Relaxed structures: Fm-3m CdF2(110) on I-42m Cu2HgGeS4(110)

2 cells of CdF2(110) on 1 of Cu2HgGeS4(110), with [1-12] along [1-11]; the film is strained by +2.1% and −2.9% in the plane and +0.1% along its normal. The learned potential PET-MAD placed the film on the substrate, for up to three pairs of terminations. DFT then relaxed up to 6 Å on each side of the interface, with the rest of the substrate held and the rest of the film rigid, and the same atoms of each slab alone.

The interface (20 Cd, 12 Cu, 40 F, 6 Ge, 6 Hg and 24 S atoms), relaxed in r2SCAN+rVV10:
108
Lattice="6.5057 0 0 -1.8709 6.2309 0 0 0 56" pbc="T T F"
S 5.654 0.709 6.915
Cu 3.713 0.481 7.702
Ge 6.45 0.008 8.794
S 4.916 4.013 8.795
S 2.125 0.643 9.091
Hg 2.739 3.097 9.313
S 5.414 0.829 10.661
Cu 5.505 3.138 10.824
Cu 1.454 6.194 10.944
S 1.155 3.945 11.088
Hg 0 0 12.828
S 2.41 0.869 12.828
Ge 2.317 3.115 12.828
S 4.495 3.673 12.828
S 1.182 3.96 14.576
Cu 3.253 0 14.77
Cu -0.935 3.115 14.77
S 5.37 0.844 14.964
Ge 0 0 16.711
S 2.178 0.558 16.711
Hg 2.317 3.115 16.711
S 4.727 3.984 16.711
S 5.37 0.844 18.459
Cu 3.253 0 18.652
Cu -0.935 3.115 18.652
S 1.182 3.96 18.846
Hg 0 0 20.594
S 2.41 0.869 20.594
Ge 2.317 3.115 20.594
S 4.495 3.673 20.594
S 1.182 3.96 22.341
Cu 3.253 0 22.535
Cu -0.935 3.115 22.535
S 5.37 0.844 22.729
Ge 0 0 24.477
S 2.178 0.558 24.477
Hg 2.317 3.115 24.477
S 4.727 3.984 24.477
S 5.341 0.841 26.224
Cu 5.548 3.113 26.435
Cu 3.195 0.027 26.476
S 1.169 3.955 26.571
Hg -1.582 6.221 28.103
Ge 2.277 3.096 28.327
S 4.454 3.738 28.355
S 2.546 0.882 28.493
Cu -0.697 2.872 29.8
S 1.208 3.947 30.06
F 5.902 0.925 30.286
F 4.869 3.689 31.836
Cd 2.603 3.096 31.934
Cd -1.709 6.026 31.95
F 2.078 0.902 32.062
F 2.764 5.326 32.358
F 5.772 0.958 33.743
Cd 3.295 0.031 33.783
F 1.274 3.686 33.751
F 3.512 2.33 33.863
Cd -0.88 3.148 33.919
F -0.71 5.389 33.906
F 2.461 5.512 35.647
Cd 0.035 0.065 35.722
F 2.241 0.833 35.711
Cd 2.34 3.16 35.719
F 0.156 2.384 35.818
F 4.514 3.962 35.763
Cd 3.271 0.062 37.626
F 5.473 0.846 37.623
F 3.386 2.398 37.625
Cd -0.918 3.178 37.626
F 1.284 3.962 37.623
F -0.803 5.513 37.625
Cd 0.018 0.062 39.53
F 2.22 0.846 39.527
F 0.133 2.398 39.529
Cd 2.335 3.178 39.53
F 4.537 3.962 39.527
F 2.45 5.513 39.529
Cd 3.271 0.062 41.434
F 5.473 0.846 41.431
F 3.386 2.398 41.433
Cd -0.918 3.178 41.434
F 1.284 3.962 41.431
F -0.803 5.513 41.433
Cd 0.018 0.062 43.338
F 2.22 0.846 43.335
F 0.133 2.398 43.337
Cd 2.335 3.178 43.338
F 4.537 3.962 43.335
F 2.45 5.513 43.337
Cd 3.272 0.063 45.206
F 5.477 0.843 45.239
F 3.384 2.402 45.24
Cd -0.916 3.179 45.206
F 1.289 3.959 45.239
F -0.804 5.517 45.24
F 2.208 0.857 47.092
F 0.152 2.386 47.09
F 4.525 3.973 47.092
F 2.47 5.502 47.09
Cd 0.021 0.064 47.211
Cd 2.339 3.179 47.211
Cd 3.279 0.064 48.892
Cd -0.91 3.179 48.892
F 5.434 0.875 49.065
F 3.439 2.366 49.066
F 1.245 3.99 49.065
F -0.75 5.482 49.066

The strained slab of Fm-3m CdF2(110) alone (20 Cd and 40 F atoms), relaxed in r2SCAN+rVV10:
60
Lattice="6.5057 0 0 -1.8709 6.2309 0 0 0 30.24" pbc="T T F"
F 0.176 2.361 6.549
F 4.493 3.988 6.549
F 2.175 0.873 6.55
F 2.494 5.475 6.55
Cd 0.017 0.059 6.715
Cd 2.334 3.175 6.715
Cd 3.268 0.059 8.405
Cd -0.92 3.174 8.405
F 5.456 0.852 8.507
F 3.399 2.382 8.508
F 1.268 3.967 8.507
F -0.79 5.497 8.508
Cd 0.014 0.059 10.394
F 2.218 0.839 10.36
F 0.127 2.395 10.359
Cd 2.332 3.175 10.394
F 4.536 3.954 10.36
F 2.445 5.511 10.359
Cd 3.264 0.058 12.266
F 5.466 0.841 12.263
F 3.38 2.393 12.265
Cd -0.924 3.173 12.266
F 1.278 3.957 12.263
F -0.809 5.508 12.265
Cd 0.012 0.058 14.17
F 2.214 0.841 14.167
F 0.127 2.393 14.169
Cd 2.329 3.173 14.17
F 4.531 3.957 14.167
F 2.444 5.508 14.169
Cd 3.264 0.058 16.074
F 5.466 0.841 16.071
F 3.38 2.393 16.073
Cd -0.924 3.173 16.074
F 1.278 3.957 16.071
F -0.809 5.508 16.073
Cd 0.012 0.058 17.978
F 2.214 0.841 17.975
F 0.127 2.393 17.977
Cd 2.329 3.173 17.978
F 4.531 3.957 17.975
F 2.444 5.508 17.977
Cd 3.266 0.059 19.846
Cd -0.922 3.174 19.846
F 5.471 0.839 19.879
F 3.378 2.397 19.88
F 1.282 3.954 19.879
F -0.81 5.512 19.88
F 2.202 0.852 21.732
F 0.146 2.382 21.73
F 4.519 3.968 21.732
F 2.464 5.497 21.73
Cd 0.015 0.059 21.85
Cd 2.333 3.174 21.85
Cd 3.272 0.059 23.532
Cd -0.916 3.174 23.532
F 5.428 0.87 23.705
F 3.433 2.361 23.706
F 1.239 3.985 23.705
F -0.756 5.477 23.706
